Relaxed surfaces of YHf3N4 (Cmmm)

Miller indices refer to the conventional cell with roughly a = 6.5 Å, b = 9.2 Å, c = 3.3 Å. A slab's termination, or an adsorbate's site, needn't be the most stable one. Unless it was free, the lattice is the bulk crystal's, which may come from another functional.

A (010) slab (9 Hf, 12 N and 3 Y atoms), relaxed in r2SCAN with the first 8 atoms held:
24
Lattice="3.2483 0 0 0 6.5302 0 0 0 26.8711" pbc="T T F"
Hf 1.624 1.633 12.319
N 0 3.265 12.252
Hf 1.624 4.898 12.319
N 0 0 12.386
Hf 0 0 14.62
N 1.624 1.532 14.62
Y 0 3.265 14.62
N 1.624 4.998 14.62
N 0 0 7.63
N 0 3.265 7.705
Hf 1.624 1.639 7.86
Hf 1.624 4.891 7.86
Y 0 0 10.05
N 1.624 1.725 10.004
Hf 0 3.265 10.038
N 1.624 4.805 10.004
N 0 0 16.919
Hf 1.624 1.57 16.892
Hf 1.624 4.96 16.892
N 0 3.265 16.997
Hf 0 3.265 19.063
N 1.624 1.756 19.196
N 1.624 4.774 19.196
Y 0 0 19.26

A (201) slab (15 Hf, 20 N and 5 Y atoms), relaxed in r2SCAN:
40
Lattice="6.5105 0 0 0.0057 6.5105 0 0 0 24.6531" pbc="T T F"
Y 1.621 1.62 7.639
N 6.446 6.44 7.635
N 3.31 3.307 7.719
N 6.453 3.306 7.731
N 3.311 6.45 7.731
Hf 4.884 4.88 7.844
Hf 4.873 1.63 7.887
Hf 1.634 4.872 7.887
N 4.839 4.835 9.934
Y 0.014 0.014 10.048
Hf 3.233 0.028 10.034
N 1.677 1.675 10.038
N 4.843 1.674 10.041
Hf 0.031 3.233 10.034
Hf 3.241 3.238 10.028
N 1.679 4.842 10.041
N 3.217 3.214 12.247
N 3.214 0.058 12.327
Hf 1.637 1.636 12.327
Hf 4.893 1.636 12.327
N 0.061 3.214 12.327
Hf 1.64 4.891 12.327
Y 4.896 4.891 12.327
N 0.058 0.058 12.406
Hf 0.034 0.034 14.625
Hf 3.244 0.039 14.619
N 1.598 1.597 14.615
N 4.942 1.598 14.612
Hf 0.042 3.244 14.619
Y 3.261 3.258 14.605
N 1.602 4.941 14.612
N 4.952 4.948 14.719
Hf 4.912 1.642 16.766
Hf 1.646 4.911 16.766
Hf 4.907 4.903 16.809
N 6.48 3.332 16.922
N 3.338 6.477 16.922
N 6.481 6.476 16.934
Y 1.654 1.652 17.014
N 3.345 3.342 17.018
